Relaxed point defects in InAl3As4 (P-43m)

Each is one defect in a periodic cell, named by the atoms that it adds and removes. Nearby atoms may have rearranged, and its site needn't be the most stable one. Unless it was free, the lattice is the bulk crystal's, which may come from another functional.

Co in place of one Al atom (Al17As24CoIn6, atomic moments summing to 1.8 μB), loosely relaxed in r2SCAN:
48
Lattice="-5.7802 -5.7802 5.7802 -5.7802 5.7802 5.7802 -5.7802 0 -11.5604" pbc="T T T"
As -7.285 -1.474 -10.04
As -10.022 -1.49 -7.295
As -7.279 1.635 -7.314
As -10.092 4.291 -7.247
Al -8.635 -2.891 -5.807
In -5.773 0.066 -5.826
Al -8.71 2.897 -5.75
In -11.562 -5.711 -5.738
In -11.572 -0.075 -5.748
As -7.255 -1.487 -4.317
As -10.079 1.472 -4.263
As -10.07 -4.141 -4.234
As -13.057 -1.626 -4.232
Co -11.569 -2.892 -2.889
Al -14.44 -0.051 -2.873
Al -8.685 -0.052 -2.907
Al -2.891 -0.003 -2.89
Al -11.564 2.895 -2.89
Al -5.81 2.887 -2.894
As -10.07 -1.636 -1.551
As -7.257 -4.262 -1.494
As -4.266 -1.517 -1.505
As -13.045 1.473 -1.515
As -7.317 1.482 -1.518
As -10.055 4.303 -1.523
Al -8.646 -2.898 0.02
In -11.544 -0.075 -0.039
In -5.79 -0.008 -0.013
Al -8.681 2.894 -0.016
As -10.054 -4.265 1.515
As -13.098 -1.485 1.515
As -7.273 -1.505 1.515
As -10.054 1.476 1.474
As -4.306 1.517 1.494
As -7.294 4.266 1.506
Al -5.757 -2.892 2.893
Al -8.672 -0.004 2.89
Al -14.458 0.065 2.894
Al -2.884 0.064 2.884
Al -11.545 2.888 2.865
Al -5.8 2.885 2.915
As -7.289 -4.265 4.268
As -10.07 -1.51 4.263
As -7.291 1.475 4.31
Al -8.697 -2.898 5.762
In -11.55 -0.007 5.789
Al -8.663 2.893 5.801
As -10.03 1.482 7.3

Co in place of one Al atom (Al17As24CoIn6, charge +2), relaxed in r2SCAN:
48
Lattice="-5.7802 -5.7802 5.7802 -5.7802 5.7802 5.7802 -5.7802 0 -11.5604" pbc="T T T"
As -7.23 1.633 -7.402
Al -8.672 -2.837 -5.782
In -11.55 -0.034 -5.76
In -5.73 0.045 -5.824
Al -8.674 2.94 -5.776
As -7.267 -1.471 -4.31
As -10.061 1.506 -4.294
As -10.127 -4.139 -4.144
As -13.001 -1.63 -4.14
Co -11.567 -2.886 -2.882
Al -8.664 0.01 -2.946
Al -2.891 -0.008 -2.892
Al -11.564 2.9 -2.89
Al -5.787 2.885 -2.87
Al -14.457 0.006 -2.832
As -10.12 -1.635 -1.639
As -7.249 -4.27 -1.511
As -15.859 -1.473 -1.468
As -4.268 -1.517 -1.519
As -13.07 1.513 -1.484
As -7.308 1.486 -1.511
As -10.045 4.271 -1.511
Al -8.655 -2.939 -0.006
In -11.575 -0.033 -0.026
In -5.787 -0.024 -0.024
In -0.052 0.047 0.039
Al -8.661 2.881 0.005
As -10.058 -4.26 1.514
As -13.072 -1.489 1.517
As -7.298 -1.515 1.484
As -1.518 -1.505 1.513
As -10.039 1.463 1.475
As -4.314 1.512 1.511
As -7.29 4.266 1.516
Al -2.898 0.019 2.844
Al -11.542 2.885 2.849
Al -5.775 -2.898 2.867
Al -14.447 0.019 2.939
Al -8.669 -0.025 2.888
Al -5.804 2.888 2.93
As -7.287 -4.259 4.267
As -10.04 -1.516 4.29
As -4.275 -1.493 4.265
As -7.302 1.464 4.304
Al -8.686 -2.937 5.787
In -11.548 -0.024 5.797
Al -8.68 2.88 5.776
As -10.034 1.484 7.29

Co in place of one Al atom (Al17As24CoIn6, charge +4, atomic moments summing to 1.6 μB), loosely relaxed in r2SCAN:
48
Lattice="-5.7802 -5.7802 5.7802 -5.7802 5.7802 5.7802 -5.7802 0 -11.5604" pbc="T T T"
As -7.244 1.66 -7.413
As -10.088 4.306 -7.246
Al -8.648 -2.838 -5.799
In -11.532 -0.039 -5.772
In -5.71 0.036 -5.826
Al -8.697 2.935 -5.768
As -7.265 -1.471 -4.3
As -10.06 1.496 -4.276
As -13.064 4.271 -4.265
As -10.1 -4.114 -4.114
As -13.035 -1.635 -4.109
Co -11.565 -2.885 -2.888
Al -8.655 0.006 -2.936
Al -2.882 -0.012 -2.889
Al -11.562 2.892 -2.891
Al -5.795 2.878 -2.868
Al -14.483 0.009 -2.834
As -10.101 -1.628 -1.648
As -7.258 -4.256 -1.523
As -4.252 -1.513 -1.51
As -13.079 1.511 -1.502
As -7.316 1.494 -1.503
As -10.049 4.261 -1.51
Al -8.656 -2.927 -0.014
In -11.597 -0.037 -0.023
In -5.773 -0.019 -0.026
In -0.068 0.039 0.026
Al -8.671 2.876 0.014
As -10.052 -4.248 1.523
As -13.082 -1.498 1.519
As -7.301 -1.509 1.485
As -10.042 1.457 1.473
As -4.296 1.53 1.53
As -7.299 4.267 1.51
Al -2.889 -0.006 2.84
Al -5.771 -2.894 2.855
Al -14.436 -0.011 2.949
Al -8.679 -0.033 2.882
Al -11.522 2.885 2.855
Al -5.819 2.885 2.93
As -7.28 -4.239 4.262
As -10.053 -1.515 4.283
As -4.268 -1.496 4.257
As -7.314 1.45 4.305
Al -8.687 -2.921 5.765
In -11.552 -0.032 5.794
Al -8.667 2.879 5.778
As -10.037 1.498 7.279

Co in place of one Al atom (Al17As24CoIn6, charge -2, atomic moments summing to 1.8 μB), loosely relaxed in r2SCAN:
48
Lattice="-5.7802 -5.7802 5.7802 -5.7802 5.7802 5.7802 -5.7802 0 -11.5604" pbc="T T T"
As -7.284 -1.493 -10.051
Al -8.636 0.029 -8.61
As -7.209 1.591 -7.381
As -10.036 -1.516 -7.262
In -5.85 0.033 -5.838
Al -8.649 2.82 -5.826
In -11.49 -5.749 -5.728
Al -8.694 -2.96 -5.732
As -13.082 -1.566 -4.256
As -7.277 -1.515 -4.279
As -10.058 1.479 -4.274
As -10.137 -4.19 -4.179
Al -5.789 -2.894 -2.891
Co -11.563 -2.762 -2.892
Al -8.683 -0.037 -2.86
Al -2.892 0.016 -2.889
Al -11.563 2.876 -2.89
As -7.292 -4.283 -1.504
As -10.041 -1.57 -1.526
As -4.273 -1.506 -1.504
As -13.068 1.48 -1.506
As -7.28 1.509 -1.511
As -10.057 4.284 -1.511
Al -8.667 -2.863 0.003
In -11.521 -0.058 -0.046
In -5.783 0.004 0.008
Al -8.681 2.896 -0.012
As -10.062 -4.288 1.484
As -13.086 -1.512 1.479
As -7.272 -1.502 1.533
As -10.064 1.505 1.497
As -4.27 1.498 1.508
As -7.291 4.277 1.504
Al -14.486 0.03 2.831
Al -11.574 -2.886 2.853
Al -5.774 -2.886 2.927
Al -8.672 0.018 2.891
Al -5.778 2.887 2.891
As -10.071 -1.506 4.246
As -7.284 -4.288 4.299
As -7.28 1.507 4.286
As -4.284 4.262 4.277
Al -8.677 -2.862 5.781
In -5.82 -0.059 5.821
In -11.557 0.002 5.771
Al -8.664 2.897 5.795
As -10.065 1.51 7.293
Al -8.661 -0.036 8.64

Co in place of one Al atom (Al17As24CoIn6, charge -4), relaxed in r2SCAN:
48
Lattice="-5.7802 -5.7802 5.7802 -5.7802 5.7802 5.7802 -5.7802 0 -11.5604" pbc="T T T"
As -7.279 -1.467 -10.042
Al -8.631 0.044 -8.569
As -7.187 1.639 -7.408
As -10.055 -1.512 -7.245
In -5.93 0.039 -5.818
Al -8.633 2.798 -5.833
Al -8.73 -2.98 -5.708
As -10.069 1.486 -4.269
As -7.336 -1.523 -4.234
As -10.171 -4.146 -4.134
As -12.965 -1.651 -4.138
Al -14.376 -0.046 -2.953
Co -11.569 -2.899 -2.884
Al -5.824 -2.873 -2.867
Al -2.901 0.039 -2.883
Al -11.573 2.864 -2.881
Al -8.761 -0.049 -2.807
As -10.173 -1.653 -1.623
As -7.326 -4.262 -1.493
As -15.805 -1.523 -1.528
As -4.296 -1.474 -1.491
As -13.069 1.487 -1.487
As -7.306 1.54 -1.496
As -10.085 4.308 -1.495
In -11.485 -0.072 -0.062
Al -8.748 -2.815 -0.027
In -5.798 0.046 0.027
Al -8.699 2.937 0.007
In -17.213 0.037 0.054
As -10.087 -4.28 1.495
As -13.087 -1.51 1.482
As -7.304 -1.477 1.537
As -4.251 1.516 1.51
As -10.088 1.551 1.523
As -7.281 4.308 1.512
Al -14.512 0.04 2.813
Al -11.577 -2.859 2.869
Al -5.787 -2.862 2.93
Al -8.677 0.072 2.902
Al -5.755 2.905 2.887
As -7.276 -4.284 4.302
As -10.053 -1.479 4.264
As -7.27 1.553 4.28
Al -8.607 -2.816 5.825
In -11.56 0.044 5.767
Al -8.659 2.935 5.798
In -5.869 -0.074 5.861
As -10.055 1.537 7.297

Co in place of one Al atom (Al17As24CoIn6, charge -3, atomic moments summing to 1.4 μB), relaxed in r2SCAN:
48
Lattice="-5.7802 -5.7802 5.7802 -5.7802 5.7802 5.7802 -5.7802 0 -11.5604" pbc="T T T"
As -7.28 -1.48 -10.05
Al -8.641 0.035 -8.603
As -7.23 1.592 -7.366
As -10.034 -1.524 -7.263
As -10.038 4.254 -7.297
In -5.871 0.035 -5.823
Al -8.657 2.802 -5.818
Al -8.687 -2.976 -5.743
As -7.302 -1.522 -4.266
As -10.069 1.468 -4.267
As -10.114 -4.192 -4.2
As -13.011 -1.61 -4.205
Co -11.558 -2.899 -2.892
Al -5.8 -2.884 -2.882
Al -2.894 0.03 -2.889
Al -11.563 2.864 -2.89
Al -8.72 -0.057 -2.842
As -10.108 -1.609 -1.572
As -7.308 -4.271 -1.502
As -4.281 -1.487 -1.501
As -13.056 1.469 -1.511
As -7.303 1.523 -1.514
As -10.063 4.299 -1.51
Al -8.702 -2.832 -0.018
In -11.507 -0.072 -0.049
In -17.252 0.032 0.035
In -5.793 0.026 0.009
Al -8.691 2.913 -0.003
As -10.069 -4.281 1.481
As -13.088 -1.52 1.476
As -7.28 -1.488 1.535
As -10.076 1.524 1.507
As -4.258 1.507 1.502
As -7.283 4.296 1.504
Al -14.482 0.034 2.821
Al -11.574 -2.877 2.859
Al -5.775 -2.88 2.92
Al -8.673 0.041 2.895
Al -5.765 2.895 2.885
As -7.278 -4.283 4.299
As -10.064 -1.494 4.252
As -7.266 1.52 4.281
Al -8.637 -2.835 5.803
In -5.83 -0.08 5.827
In -11.552 0.025 5.767
Al -8.654 2.911 5.787
As -10.046 1.521 7.296
Al -8.622 -0.057 8.621

Co in place of one Al atom (Al17As24CoIn6, charge -1, atomic moments summing to 2.5 μB), loosely relaxed in r2SCAN:
48
Lattice="-5.7802 -5.7802 5.7802 -5.7802 5.7802 5.7802 -5.7802 0 -11.5604" pbc="T T T"
Al -8.664 0.013 -8.641
As -10.056 -1.511 -7.275
As -7.263 1.548 -7.33
As -10.06 4.277 -7.279
In -11.53 -5.76 -5.751
Al -8.68 -2.916 -5.762
In -5.811 0.022 -5.815
Al -8.663 2.863 -5.797
In -11.587 -0.037 -5.748
As -7.282 -1.499 -4.283
As -10.061 1.499 -4.275
As -10.083 -4.232 -4.23
As -13.045 -1.549 -4.225
Co -11.563 -2.891 -2.889
Al -5.787 -2.891 -2.899
Al -8.687 -0.016 -2.878
Al -2.891 0.012 -2.89
Al -11.564 2.888 -2.89
As -10.078 -1.552 -1.553
As -7.284 -4.278 -1.503
As -4.276 -1.505 -1.509
As -13.066 1.5 -1.504
As -7.289 1.506 -1.508
As -10.052 4.282 -1.51
Al -8.684 -2.871 -0.018
In -11.535 -0.035 -0.037
In -5.784 0.001 0.001
Al -8.675 2.895 -0.004
As -10.057 -4.277 1.492
As -13.067 -1.507 1.493
As -7.289 -1.505 1.507
As -1.509 -1.495 1.509
As -10.06 1.501 1.496
As -4.279 1.503 1.507
As -7.286 4.278 1.508
Al -11.564 -2.89 2.878
Al -5.784 -2.891 2.902
Al -14.46 0.015 2.862
Al -8.672 0.008 2.89
Al -5.779 2.889 2.899
As -7.288 -4.277 4.291
As -10.053 -1.509 4.271
As -7.284 1.502 4.286
Al -8.659 -2.87 5.802
In -11.556 0 5.776
Al -8.669 2.896 5.786
As -10.056 1.508 7.289
Al -8.658 -0.016 8.658

Co in place of one Al atom (Al17As24CoIn6, charge +1, atomic moments summing to 1.1 μB), loosely relaxed in r2SCAN:
48
Lattice="-5.7802 -5.7802 5.7802 -5.7802 5.7802 5.7802 -5.7802 0 -11.5604" pbc="T T T"
As -7.303 -1.49 -10.033
As -7.296 1.637 -7.386
As -10.05 -1.503 -7.277
As -10.108 4.319 -7.228
In -5.739 0.077 -5.863
Al -8.637 -2.862 -5.784
Al -8.706 2.921 -5.773
In -11.602 -5.703 -5.703
In -11.565 -0.076 -5.72
As -7.237 -1.459 -4.334
As -10.07 1.495 -4.281
As -10.056 -4.143 -4.164
As -13.066 -1.62 -4.138
Co -11.566 -2.901 -2.888
Al -8.648 -0.002 -2.946
Al -2.89 0 -2.89
Al -11.563 2.9 -2.89
Al -5.785 2.882 -2.888
Al -14.477 -0.002 -2.836
As -10.059 -1.627 -1.639
As -7.228 -4.277 -1.514
As -4.264 -1.518 -1.518
As -13.057 1.499 -1.499
As -7.303 1.492 -1.519
As -10.038 4.287 -1.528
In -11.558 -0.075 -0.067
Al -8.634 -2.928 -0.023
In -5.792 -0.018 -0.022
Al -8.669 2.887 -0.007
As -10.045 -4.256 1.495
As -13.071 -1.5 1.499
As -7.292 -1.513 1.489
As -10.046 1.456 1.46
As -4.335 1.503 1.514
As -7.294 4.266 1.517
Al -11.534 2.889 2.843
Al -5.78 -2.895 2.885
Al -14.418 0.026 2.908
Al -8.672 -0.022 2.889
Al -2.923 0.026 2.871
Al -5.812 2.889 2.938
As -7.298 -4.252 4.287
As -10.051 -1.518 4.286
As -7.298 1.455 4.322
Al -8.709 -2.924 5.806
In -11.545 -0.018 5.797
Al -8.674 2.887 5.79
As -10.041 1.494 7.3

Co in place of one Al atom (Al17As24CoIn6, charge +3, atomic moments summing to 1 μB), loosely relaxed in r2SCAN:
48
Lattice="-5.7802 -5.7802 5.7802 -5.7802 5.7802 5.7802 -5.7802 0 -11.5604" pbc="T T T"
As -7.246 1.649 -7.419
Al -8.659 -2.842 -5.794
In -11.541 -0.042 -5.751
In -5.715 0.028 -5.818
Al -8.679 2.936 -5.772
As -7.263 -1.47 -4.312
As -10.057 1.505 -4.291
As -13.069 4.266 -4.267
As -10.101 -4.123 -4.133
As -13.018 -1.63 -4.138
Co -11.563 -2.896 -2.887
Al -8.655 0.008 -2.944
Al -2.884 -0.014 -2.894
Al -11.56 2.889 -2.892
Al -5.786 2.882 -2.87
Al -14.464 0.004 -2.841
As -10.1 -1.635 -1.644
As -7.26 -4.261 -1.523
As -15.859 -1.475 -1.474
As -4.253 -1.522 -1.519
As -13.068 1.51 -1.494
As -7.299 1.489 -1.507
As -10.046 4.262 -1.518
Al -8.648 -2.93 -0.007
In -11.579 -0.042 -0.04
In -5.781 -0.032 -0.027
In -0.056 0.027 0.028
Al -8.665 2.876 0
As -10.055 -4.252 1.509
As -13.065 -1.496 1.511
As -7.285 -1.515 1.482
As -10.031 1.453 1.472
As -4.293 1.517 1.521
As -7.294 4.262 1.51
Al -2.897 -0.01 2.844
Al -11.532 2.878 2.846
Al -5.769 -2.898 2.863
Al -14.438 -0.009 2.934
Al -8.668 -0.046 2.888
Al -5.813 2.876 2.926
As -7.282 -4.248 4.266
As -10.046 -1.52 4.288
As -4.274 -1.497 4.268
As -7.309 1.454 4.303
Al -8.686 -2.928 5.786
In -11.549 -0.03 5.792
Al -8.671 2.873 5.781
As -10.039 1.485 7.283
